Relaxed surfaces of WTe3O12 (R-3)

Miller indices refer to the conventional cell with roughly a = 4.9 Å, c = 26.2 Å. A slab's termination, or an adsorbate's site, needn't be the most stable one. Unless it was free, the lattice is the bulk crystal's, which may come from another functional.

A (10-11) slab (72 O, 18 Te and 6 W atoms), relaxed in r2SCAN+rVV10:
96
Lattice="4.947 0 0 0 17.6986 0 0 0 27.4243" pbc="T T F"
Te 0.171 12.459 7.27
O 0.656 5.704 7.418
O 0.778 14.227 7.391
O 3.343 12.82 7.467
O 4.219 0.871 7.838
O 2.237 3.524 7.83
O 1.729 9.597 7.973
O 3.365 7.591 8.295
O 1.075 16.573 8.277
Te 2.353 15.197 8.375
O 3.118 3.378 8.658
Te 4.84 6.598 8.75
O 0.738 12.115 9.071
W 4.848 0.078 9.21
O 1.519 1.224 9.384
W 2.443 9.063 9.434
O 4.022 10.074 9.446
O 3.532 16.474 9.381
O 0.948 7.728 9.698
O 4.158 5.451 10.045
O 1.772 14.454 10.03
O 4.007 1.302 10.499
O 0.921 3.542 10.471
O 3.375 12.393 10.498
Te 2.426 2.31 10.586
O 1.547 10.154 10.629
Te 4.946 11.312 10.613
O 3.11 7.945 11.026
O 0.642 16.905 11.017
O 1.528 5.83 11.547
O 4.059 14.713 11.524
O 3.353 3.641 11.657
Te 0.004 4.685 11.719
O 0.913 12.544 11.729
Te 2.482 13.659 11.651
O 1.788 1.539 12.146
O 4.31 10.384 12.116
Te 0.03 16.079 12.534
Te 2.485 7.143 12.599
O 3.395 17.143 12.64
O 4.047 6.019 12.728
O 0.953 8.277 12.675
O 1.585 14.936 12.722
O 3.154 12.771 13.214
O 0.682 3.863 13.269
W 2.474 0.691 13.712
O 4.009 1.793 13.717
O 3.425 8.424 13.67
W 0 9.541 13.712
O 0.938 17.289 13.707
O 1.522 10.658 13.754
O 1.793 6.31 14.21
O 4.265 15.218 14.156
O 3.362 4.145 14.703
O 3.994 10.804 14.749
O 0.9 13.062 14.697
O 1.552 1.939 14.784
Te 2.462 11.939 14.825
Te 4.917 3.002 14.89
O 0.637 8.698 15.309
O 3.159 17.543 15.278
O 4.034 6.537 15.695
Te 4.944 14.397 15.705
Te 2.465 5.422 15.773
O 1.594 15.44 15.767
O 0.888 4.368 15.9
O 3.419 13.252 15.877
O 4.305 2.177 16.408
O 1.837 11.136 16.398
Te 0.001 7.769 16.811
O 3.4 8.928 16.796
Te 2.521 16.772 16.839
O 0.94 0.08 16.925
O 1.572 6.688 16.927
O 4.026 15.539 16.953
O 3.175 4.627 17.394
O 0.789 13.63 17.38
O 3.999 11.354 17.726
O 3.428 0.159 18.041
O 1.415 2.608 18.043
O 0.925 9.007 17.979
W 2.504 10.019 17.991
W 0.099 1.305 18.215
O 4.209 6.966 18.354
Te 0.107 12.484 18.675
O 1.829 15.704 18.767
Te 2.594 3.885 19.05
O 3.872 2.508 19.147
O 1.582 11.49 19.129
O 3.218 9.485 19.452
O 0.728 0.512 19.587
O 2.71 15.557 19.594
O 4.169 4.854 20.033
O 1.604 6.261 19.958
O 4.291 13.377 20.006
Te 4.776 6.623 20.155

A (1 1 -2 12) slab (84 O, 21 Te and 7 W atoms), relaxed in r2SCAN+rVV10:
112
Lattice="8.5685 0 0 2.8562 13.1971 0 0 0 25.4136" pbc="T T F"
O 6.882 0.642 6.115
O 3.242 5.372 7.073
O 5.904 11.983 7.418
O 11.064 12.003 7.532
O 5.776 5.483 7.592
W 7.374 0.439 7.742
O 8.47 6.178 7.654
Te 2.91 10.073 7.656
O 8.377 7.463 7.789
O 3.062 8.001 7.767
Te 5.551 3.418 7.872
Te 4.252 6.584 7.948
O 8.769 1.56 7.977
O 2.844 1.851 8.076
O 5.672 7.941 8.071
O 5.933 1.578 8.328
O 7.235 3.734 8.808
O 4.301 10.357 8.864
O 10.176 9.946 9.027
O 7.005 10.008 8.953
W 5.78 11.638 9.076
O 1.26 3.695 9.178
O 4.403 3.668 9.335
Te 1.583 1.744 9.395
Te 7.056 8.197 9.426
O 9.832 12.9 9.547
O 4.529 13.018 9.514
Te 8.48 4.973 9.599
O 7.227 12.692 9.673
O 4.176 6.281 9.796
O 1.392 6.189 9.856
O 7.127 6.302 9.889
O 8.557 8.494 10.532
O 8.755 1.728 10.769
O 2.87 1.894 10.83
O 2.663 8.225 10.821
O 5.822 8.285 10.823
O 5.591 1.735 10.89
W 10.012 9.702 10.93
Te 8.602 13.014 10.951
O 5.547 11.092 11.11
O 8.784 11.096 11.126
Te 4.282 3.101 11.187
Te 2.818 6.368 11.15
O 2.857 10.84 11.333
O 2.946 4.478 11.397
O 8.386 4.453 11.406
O 5.714 4.319 11.479
O 10.026 13.191 12.241
O 4.262 6.67 12.346
O 7.251 13.012 12.319
O 4.162 13.07 12.398
O 6.937 6.413 12.532
Te 4.365 11.16 12.504
O 1.596 6.448 12.585
Te 8.568 1.243 12.677
W 5.712 7.842 12.677
O 9.828 9.235 12.77
O 4.487 9.27 12.822
Te 7.06 4.523 12.851
O 7.263 2.613 12.956
O 4.174 2.671 13.036
O 7.163 9.013 13.009
O 1.399 2.492 13.114
O 3.039 11.23 13.949
O 5.71 11.364 13.875
O 8.568 4.844 14.022
O 8.479 11.205 13.958
O 2.64 4.587 14.228
O 5.877 4.592 14.245
Te 8.606 9.315 14.204
Te 7.142 12.582 14.167
Te 2.823 2.669 14.404
W 1.412 5.981 14.425
O 5.698 0.592 14.525
O 2.978 0.751 14.464
O 5.602 7.398 14.532
O 8.761 7.458 14.533
O 8.382 0.758 14.586
O 2.867 7.189 14.823
O 4.298 9.381 15.465
O 10.032 9.494 15.498
O 7.248 9.403 15.559
O 4.198 2.991 15.682
O 6.896 2.665 15.84
O 1.592 2.783 15.808
Te 2.945 10.71 15.755
Te 4.368 7.486 15.929
Te 6.985 0.742 15.96
O 7.021 12.015 16.019
O 10.164 11.988 16.177
W 5.644 4.045 16.279
O 1.248 5.738 16.328
O 4.419 5.675 16.402
O 7.124 5.326 16.491
O 4.189 11.949 16.546
O 2.635 0.908 17.027
O 5.725 0.635 17.279
O 5.753 7.742 17.284
O 8.368 0.926 17.378
Te 7.172 9.1 17.407
Te 5.874 12.265 17.482
W 1.194 2.047 17.612
O 8.363 7.682 17.587
O 3.047 8.22 17.565
Te 8.514 5.61 17.698
O 2.955 9.505 17.701
O 8.929 3.68 17.822
O 5.648 10.2 17.763
O 5.52 3.7 17.937
O 8.183 10.312 18.282
O 1.686 1.844 19.239

A (10-10) slab (96 O, 24 Te and 8 W atoms), relaxed in r2SCAN+rVV10:
128
Lattice="4.947 0 0 0 26.2 0 0 0 25.1439" pbc="T T F"
O 3.158 10.399 6.312
O 2.041 17.102 6.417
O 3.054 23.351 6.371
O 1.716 3.703 6.467
O 0.72 7.447 7.527
O 4.184 14.064 7.517
O 0.687 20.924 7.544
O 4.239 1.042 7.612
O 4.07 5.373 7.629
O 0.868 11.994 7.591
O 4.133 18.68 7.558
O 0.904 25.143 7.615
Te 2.385 10.956 7.797
Te 2.35 24.029 7.838
Te 2.535 4.374 7.879
W 2.704 17.61 7.884
O 1.534 18.591 8.803
W 4.903 0.178 8.914
Te 4.87 13.214 8.913
O 3.154 16.199 8.94
Te 0.059 19.931 8.868
O 3.454 25.023 8.905
Te 0.05 6.631 8.954
O 1.772 9.672 8.959
O 3.422 11.854 9.039
O 3.233 3.147 9.087
O 1.562 5.342 9.106
O 1.588 14.168 9.12
O 3.309 20.809 9.149
O 1.67 22.889 9.131
O 1.538 1.152 9.206
O 3.376 7.615 9.221
O 4.39 18.582 10.227
O 4.003 1.034 10.335
O 0.921 7.635 10.346
O 0.681 12.039 10.321
O 4.275 5.461 10.374
O 4.043 14.143 10.402
O 0.894 20.73 10.422
O 0.633 25.104 10.427
W 2.483 8.653 10.518
Te 2.465 15.2 10.46
O 0.974 16.378 10.534
Te 2.462 2.117 10.576
O 0.905 3.242 10.572
O 4.005 9.796 10.621
Te 2.465 21.802 10.551
O 4.016 22.918 10.564
O 1.533 9.868 11.628
O 3.408 16.416 11.574
W 4.933 17.552 11.705
O 3.386 3.288 11.774
Te 0.006 4.393 11.829
Te 0.008 10.991 11.761
O 1.586 22.928 11.809
Te 0.022 24.051 11.809
O 3.061 7.626 11.935
O 1.764 14.175 11.904
O 3.181 20.702 11.909
O 1.842 1.061 11.967
O 1.592 5.453 12.009
O 3.342 11.99 11.995
O 1.531 18.565 12.003
O 3.411 25.115 12.149
O 4.009 18.551 12.995
O 4.079 5.476 13.149
O 0.881 12.014 13.134
O 0.943 25.102 13.141
O 0.709 3.291 13.24
O 4.359 9.841 13.209
O 0.631 16.405 13.177
O 4.239 22.965 13.235
Te 2.467 13.074 13.315
Te 2.452 19.615 13.335
O 0.887 20.739 13.335
Te 2.466 6.476 13.383
O 4.035 14.179 13.369
W 2.488 26.115 13.439
O 0.94 7.598 13.516
O 4.013 1.05 13.57
O 3.416 7.671 14.523
O 1.5 1.089 14.61
W 4.937 8.814 14.625
O 1.568 14.224 14.572
Te 0.011 15.349 14.568
O 3.405 20.748 14.58
Te 0.009 21.865 14.593
Te 0.009 2.267 14.684
O 3.378 3.324 14.742
O 1.841 18.563 14.717
O 1.579 22.937 14.722
O 1.792 5.428 14.823
O 1.553 9.832 14.798
O 3.145 12.005 14.77
O 3.418 16.433 14.808
O 3.03 25.084 14.917
O 4.044 9.851 15.923
O 0.936 16.315 15.938
O 0.885 3.298 16.024
O 0.911 12.125 16.038
O 0.804 20.777 16.013
O 4.111 22.858 15.995
O 3.998 5.612 16.104
O 4.188 14.32 16.057
O 4.267 1.267 16.204
Te 2.55 4.253 16.231
O 0.701 7.795 16.184
Te 2.424 10.835 16.19
W 2.518 17.289 16.23
O 3.967 18.643 16.238
Te 2.415 23.736 16.276
O 0.939 25.075 16.341
Te 0.088 6.51 17.347
Te 4.885 13.092 17.265
Te 0.123 19.638 17.306
W 4.717 26.056 17.26
O 3.351 12.094 17.515
O 3.182 16.425 17.532
O 1.569 18.524 17.529
O 3.237 3.403 17.627
O 1.606 5.473 17.553
O 1.753 10.02 17.617
O 1.787 22.742 17.6
O 3.287 24.986 17.586
O 0.433 0.365 18.727
O 0.757 13.763 18.677
O 4.263 7.068 18.832
O 4.366 20.316 18.773

A (10-14) slab (60 O, 15 Te and 5 W atoms), relaxed in r2SCAN+rVV10 with the first 28 atoms held:
80
Lattice="4.947 0 0 0 10.4356 0 0 0 32.6559" pbc="T T F"
O 4.057 2.151 13.237
O 3.408 4.72 13.17
O 4.001 7.333 13.175
O 3.374 9.987 13.237
O 0.683 0.396 14.528
O 1.791 3.004 14.542
O 0.593 5.617 14.541
O 1.88 8.219 14.53
O 3.364 1.25 15.834
O 4.046 3.849 15.833
O 3.419 6.503 15.896
O 4.012 9.116 15.901
Te 0 0.282 16.316
Te 2.474 2.873 16.328
Te 0 5.463 16.34
W 2.474 8.09 16.328
O 0.901 1.897 16.823
O 1.583 4.496 16.822
O 0.935 7.065 16.755
O 1.528 9.678 16.76
O 4.354 0.129 18.115
O 3.156 2.741 18.114
O 4.264 5.35 18.128
O 3.067 7.962 18.126
O 0.89 3.595 19.419
O 1.573 6.194 19.418
O 1.539 1.025 19.486
O 0.946 8.848 19.481
O 1.075 0.103 7.442
O 1.395 9.16 7.527
O 3.699 4.294 8.355
O 3.109 7.091 8.641
O 3.455 1.695 8.66
O 3.972 9.549 8.694
O 0.993 2.339 8.885
Te 0.03 0.69 9.092
Te 4.892 6.186 9.066
W 2.538 3.36 9.295
Te 2.35 8.721 9.255
O 1.443 4.761 9.598
O 0.81 7.735 9.851
O 1.563 10.318 9.957
O 4.312 0.762 10.935
O 4.341 5.827 10.884
O 3.189 3.216 10.985
O 3.161 8.494 10.986
O 1.575 1.537 12.232
O 0.972 4.161 12.288
O 1.532 6.767 12.325
O 0.864 9.319 12.308
Te 0 0.53 12.724
W 4.946 5.759 12.712
Te 2.473 8.382 12.743
Te 2.478 3.122 12.791
Te 2.469 2.623 19.865
Te 0 5.215 19.932
Te 2.475 7.799 19.913
W 0.001 10.422 19.944
O 4.083 6.862 20.348
O 3.415 9.414 20.331
O 3.975 1.584 20.368
O 3.372 4.209 20.424
O 1.758 2.529 21.67
O 0.635 4.984 21.721
O 1.786 7.687 21.67
O 0.606 10.354 21.772
O 3.384 5.862 22.699
O 4.137 8.446 22.805
O 3.504 0.985 23.058
W 2.409 2.385 23.361
Te 2.597 7.46 23.401
Te 4.917 5.056 23.563
Te 0.055 9.995 23.59
O 3.954 3.407 23.771
O 1.492 4.05 23.996
O 0.975 6.632 23.961
O 1.838 9.09 24.015
O 1.249 1.451 24.301
O 3.552 7.021 25.129
O 3.872 5.642 25.214
